Relaxed surfaces of V2AlC (P63/mmc)

Miller indices refer to the conventional cell with roughly a = 2.9 Å, c = 13.1 Å. A slab's termination, or an adsorbate's site, needn't be the most stable one. Unless it was free, the lattice is the bulk crystal's, which may come from another functional.

A (0001) slab with CO added as an adsorbate (Al14C15OV28), relaxed in RPBE with the first 28 atoms held:
58
Lattice="-1.4618 7.5956 0 -7.3088 2.5319 0 0 0 25.6017" pbc="T T F"
Al -1.462 0.844 6.034
Al -5.847 3.376 6.034
Al -2.924 3.376 6.034
Al -7.309 5.908 6.034
Al -4.385 5.908 6.034
Al -1.462 5.908 6.034
Al -5.847 8.44 6.034
V -2.924 1.688 8.21
V -7.309 4.22 8.21
V -4.385 4.22 8.21
V -1.462 4.22 8.21
V -5.847 6.752 8.21
V -2.924 6.752 8.21
V -7.309 9.283 8.21
C 0 0 9.336
C -4.385 2.532 9.336
C -1.462 2.532 9.336
C -5.847 5.064 9.336
C -2.924 5.064 9.336
C -7.309 7.596 9.336
C -4.385 7.596 9.336
V -1.462 0.844 10.46
V -5.847 3.376 10.46
V -2.924 3.376 10.46
V -7.309 5.908 10.46
V -4.385 5.908 10.46
V -1.462 5.908 10.46
V -5.847 8.44 10.46
Al -2.929 1.69 12.639
Al -7.316 4.221 12.635
Al -4.379 4.222 12.635
Al -1.462 4.22 12.637
Al -5.847 6.749 12.641
Al -2.919 6.751 12.64
Al -7.308 9.281 12.638
V -1.465 0.857 14.824
V -5.845 3.378 14.806
V -2.927 3.394 14.829
V -7.322 5.896 14.837
V -4.377 5.903 14.834
V -1.441 5.901 14.837
V -5.86 8.429 14.838
C -7.307 2.539 15.933
C -4.387 2.537 15.94
C -1.459 2.541 15.985
C -5.849 5.067 15.956
C -2.928 5.067 15.985
C -7.309 7.592 16.006
C -4.387 7.593 15.96
V -2.912 1.683 17.006
V -1.484 4.231 17.028
V -5.839 6.747 17.023
V -2.918 6.762 17.009
V -7.271 4.185 17.079
V -4.437 4.189 17.08
V -7.305 9.395 17.099
C -5.857 3.202 18.4
O -5.871 4.423 18.826

A (0001) slab with CO added as an adsorbate (Al14C15OV28), relaxed in RPBE with the first 28 atoms held:
58
Lattice="-1.4618 7.5956 0 -7.3088 2.5319 0 0 0 25.6017" pbc="T T F"
Al -1.462 0.844 6.034
Al -5.847 3.376 6.034
Al -2.924 3.376 6.034
Al -7.309 5.908 6.034
Al -4.385 5.908 6.034
Al -1.462 5.908 6.034
Al -5.847 8.44 6.034
V -2.924 1.688 8.21
V -7.309 4.22 8.21
V -4.385 4.22 8.21
V -1.462 4.22 8.21
V -5.847 6.752 8.21
V -2.924 6.752 8.21
V -7.309 9.283 8.21
C 0 0 9.336
C -4.385 2.532 9.336
C -1.462 2.532 9.336
C -5.847 5.064 9.336
C -2.924 5.064 9.336
C -7.309 7.596 9.336
C -4.385 7.596 9.336
V -1.462 0.844 10.46
V -5.847 3.376 10.46
V -2.924 3.376 10.46
V -7.309 5.908 10.46
V -4.385 5.908 10.46
V -1.462 5.908 10.46
V -5.847 8.44 10.46
Al -2.936 1.688 12.636
Al -7.311 4.223 12.636
Al -4.378 4.228 12.635
Al -1.458 4.211 12.638
Al -5.846 6.751 12.645
Al -2.925 6.751 12.638
Al -7.311 9.281 12.636
V -1.48 0.855 14.823
V -5.83 3.39 14.812
V -2.923 3.37 14.834
V -7.308 5.9 14.846
V -1.466 5.883 14.83
V -5.866 8.445 14.843
V -4.372 5.914 14.853
C -7.302 2.537 15.852
C -4.389 2.539 15.975
C -1.467 2.523 15.983
C -5.837 5.067 15.98
C -2.918 5.053 15.996
C -7.316 7.592 15.988
C -4.39 7.606 15.98
V -2.938 1.687 17.028
V -7.301 4.171 17.042
V -4.383 4.22 17.028
V -1.457 4.196 17.036
V -5.845 6.763 17.025
V -7.353 9.314 17.043
V -2.856 6.795 17.073
C -1.701 7.469 18.438
O -6.475 3.022 18.785

A (0001) slab with CO added as an adsorbate (Al14C15OV28), relaxed in RPBE with the first 28 atoms held:
58
Lattice="-1.4618 7.5956 0 -7.3088 2.5319 0 0 0 25.6017" pbc="T T F"
Al -1.462 0.844 6.034
Al -5.847 3.376 6.034
Al -2.924 3.376 6.034
Al -7.309 5.908 6.034
Al -4.385 5.908 6.034
Al -1.462 5.908 6.034
Al -5.847 8.44 6.034
V -2.924 1.688 8.21
V -7.309 4.22 8.21
V -4.385 4.22 8.21
V -1.462 4.22 8.21
V -5.847 6.752 8.21
V -2.924 6.752 8.21
V -7.309 9.283 8.21
C 0 0 9.336
C -4.385 2.532 9.336
C -1.462 2.532 9.336
C -5.847 5.064 9.336
C -2.924 5.064 9.336
C -7.309 7.596 9.336
C -4.385 7.596 9.336
V -1.462 0.844 10.46
V -5.847 3.376 10.46
V -2.924 3.376 10.46
V -7.309 5.908 10.46
V -4.385 5.908 10.46
V -1.462 5.908 10.46
V -5.847 8.44 10.46
Al -2.926 1.689 12.637
Al -7.309 4.22 12.638
Al -4.386 4.222 12.634
Al -1.464 4.218 12.634
Al -5.845 6.754 12.637
Al -2.921 6.751 12.634
Al -7.308 9.28 12.637
V -1.468 0.841 14.832
V -5.842 3.372 14.832
V -2.929 3.38 14.834
V -7.308 5.914 14.832
V -4.379 5.911 14.834
V -1.462 5.9 14.834
V -5.847 8.44 14.841
C -4.387 2.532 15.985
C -1.467 2.536 15.963
C -5.841 5.066 15.963
C -2.924 5.064 15.981
C -7.308 7.594 15.985
C -4.385 7.597 15.985
C -1.463 7.589 15.963
V -2.919 1.694 17.03
V -7.309 4.22 17.035
V -4.388 4.226 17.029
V -1.466 4.215 17.029
V -5.844 6.745 17.03
V -2.917 6.751 17.029
V -7.316 9.284 17.03
C -7.309 4.22 19.011
O -7.309 4.22 20.181
